Relaxed structures: Ba2P

Films of Ba2P were cut with (001) or (110) faces. Each has the bulk's composition, and bare surfaces. The in-plane lattice was held at the bulk's, and all atoms relaxed.

Ba2P (Fd-3m), relaxed in PBEsol:
{"group": "Fd-3m", "origin": 2, "cell": {"a": 13.108}, "sites": [["Ba", "32e", 0.0101, 0.0101, 0.2399], ["P", "16c", 0, 0, 0]]}

Ba2P (Fd-3m), relaxed in r2SCAN+D3(BJ)-ATM+SOC:
{"group": "Fd-3m", "origin": 2, "cell": {"a": 13.306}, "sites": [["Ba", "32e", 0.0107, 0.0107, 0.2393], ["P", "16c", 0, 0, 0]]}

The (001) surface of Ba2P (Fd-3m), 13.1 Å film, relaxed in r2SCAN:
24
Lattice="9.4697 0 0 0 9.4697 0 0 0 23.0704" pbc="T T F"
Ba 2.051 4.735 6.402
Ba 7.419 4.735 6.402
Ba 2.075 0 6.696
Ba 7.395 0 6.696
P 0 2.436 6.686
P 0 7.034 6.686
Ba 0 2.155 9.795
Ba 0 7.314 9.795
P 2.358 0 9.887
P 7.111 0 9.887
Ba 4.735 2.128 9.982
Ba 4.735 7.342 9.982
Ba 2.607 0 13.089
Ba 6.863 0 13.089
P 4.735 2.377 13.183
P 4.735 7.093 13.183
Ba 2.579 4.735 13.276
Ba 6.89 4.735 13.276
Ba 4.735 2.66 16.374
P 2.299 4.735 16.385
P 7.17 4.735 16.385
Ba 4.735 6.81 16.374
Ba 0 2.684 16.668
Ba 0 6.786 16.668

The (001) surface of Ba2P (Fd-3m), 13.1 Å film, relaxed in PBEsol:
24
Lattice="9.2687 0 0 0 9.2687 0 0 0 23.0704" pbc="T T F"
Ba 2.036 4.634 6.51
Ba 7.232 4.634 6.51
Ba 2.051 0 6.782
Ba 7.218 0 6.782
P 0 2.385 6.779
P 0 6.883 6.779
Ba 0 2.145 9.843
Ba 0 7.124 9.843
P 2.303 0 9.914
P 6.966 0 9.914
Ba 4.634 2.116 10.002
Ba 4.634 7.153 10.002
Ba 2.519 0 13.069
Ba 6.75 0 13.069
P 4.634 2.331 13.157
Ba 2.489 4.634 13.227
Ba 6.779 4.634 13.227
P 4.634 6.937 13.157
Ba 4.634 2.584 16.289
P 2.249 4.634 16.291
P 7.02 4.634 16.291
Ba 4.634 6.685 16.289
Ba 0 2.598 16.56
Ba 0 6.671 16.56

The (001) surface of Ba2P (Fd-3m), 13.1 Å film, relaxed in r2SCAN+D3(BJ)-ATM+SOC:
24
Lattice="9.4087 0 0 0 9.4087 0 0 0 23.0704" pbc="T T F"
Ba 2.056 4.704 6.412
Ba 7.353 4.704 6.412
Ba 2.075 0 6.707
Ba 7.334 0 6.707
P 0 2.421 6.7
P 0 6.988 6.7
Ba 0 2.156 9.803
Ba 0 7.253 9.803
P 2.343 0 9.892
P 7.066 0 9.892
Ba 4.704 2.13 9.986
Ba 4.704 7.279 9.986
Ba 2.575 0 13.085
Ba 6.834 0 13.085
P 4.704 2.361 13.178
P 4.704 7.047 13.178
Ba 2.549 4.704 13.268
Ba 6.86 4.704 13.268
Ba 4.704 2.629 16.364
P 2.284 4.704 16.37
P 7.125 4.704 16.37
Ba 4.704 6.78 16.364
Ba 0 2.649 16.658
Ba 0 6.76 16.658

The (110) surface of Ba2P (Fd-3m), 11.6 Å film, relaxed in r2SCAN:
30
Lattice="9.4697 0 0 0 13.3922 0 0 0 22.2475" pbc="T T F"
Ba 2.273 4.617 6.598
Ba 7.197 4.617 6.598
Ba 2.462 12.124 6.598
Ba 7.007 12.124 6.598
P 2.367 1.674 6.872
P 7.102 1.674 6.872
Ba 4.735 1.57 8.733
Ba 0 1.778 8.733
P 0 5.099 8.714
P 4.735 11.641 8.714
Ba 0 8.278 8.97
Ba 4.735 8.462 8.97
Ba 2.159 5.212 11.124
Ba 7.31 5.212 11.124
P 2.367 8.37 11.124
P 7.102 8.37 11.124
Ba 2.576 11.528 11.124
Ba 6.894 11.528 11.124
Ba 0 8.278 13.278
Ba 4.735 8.462 13.278
Ba 4.735 1.57 13.515
Ba 0 1.778 13.515
P 0 5.099 13.533
P 4.735 11.641 13.533
P 2.367 1.674 15.375
P 7.102 1.674 15.375
Ba 2.273 4.617 15.649
Ba 7.197 4.617 15.649
Ba 2.462 12.124 15.649
Ba 7.007 12.124 15.649

The (110) surface of Ba2P (Fd-3m), 11.6 Å film, relaxed in PBEsol:
30
Lattice="9.2687 0 0 0 13.1079 0 0 0 22.2475" pbc="T T F"
Ba 2.221 4.547 6.67
Ba 7.048 4.547 6.67
Ba 2.413 11.838 6.67
Ba 6.855 11.838 6.67
P 2.317 1.638 6.969
P 6.952 1.638 6.969
Ba 4.634 1.569 8.821
Ba 0 1.708 8.821
P 0 4.979 8.76
P 4.634 11.406 8.76
Ba 0 8.12 8.985
Ba 4.634 8.265 8.985
Ba 2.131 5.078 11.124
Ba 7.138 5.078 11.124
P 2.317 8.192 11.124
P 6.952 8.192 11.124
Ba 2.503 11.307 11.124
Ba 6.765 11.307 11.124
Ba 0 8.12 13.263
Ba 4.634 8.265 13.263
Ba 4.634 1.569 13.426
Ba 0 1.708 13.426
P 0 4.979 13.487
P 4.634 11.406 13.487
P 2.317 1.638 15.279
P 6.952 1.638 15.279
Ba 2.221 4.547 15.578
Ba 7.048 4.547 15.578
Ba 2.413 11.838 15.578
Ba 6.855 11.838 15.578

The (110) surface of Ba2P (Fd-3m), 11.6 Å film, relaxed in r2SCAN+D3(BJ)-ATM+SOC:
30
Lattice="9.4087 0 0 0 13.306 0 0 0 22.2475" pbc="T T F"
Ba 2.26 4.601 6.602
Ba 7.149 4.601 6.602
Ba 2.444 12.031 6.602
Ba 6.964 12.031 6.602
P 2.352 1.663 6.881
P 7.057 1.663 6.881
P 0 5.066 8.725
P 4.704 11.566 8.725
Ba 4.704 1.568 8.751
Ba 0 1.759 8.751
Ba 0 8.235 8.972
Ba 4.704 8.397 8.972
Ba 2.155 5.165 11.124
Ba 7.254 5.165 11.124
P 2.352 8.316 11.124
P 7.057 8.316 11.124
Ba 2.549 11.468 11.124
Ba 6.859 11.468 11.124
Ba 0 8.235 13.276
Ba 4.704 8.397 13.276
Ba 4.704 1.568 13.496
Ba 0 1.759 13.496
P 0 5.066 13.522
P 4.704 11.566 13.522
P 2.352 1.663 15.367
P 7.057 1.663 15.367
Ba 2.26 4.601 15.645
Ba 7.149 4.601 15.645
Ba 2.444 12.031 15.645
Ba 6.964 12.031 15.645
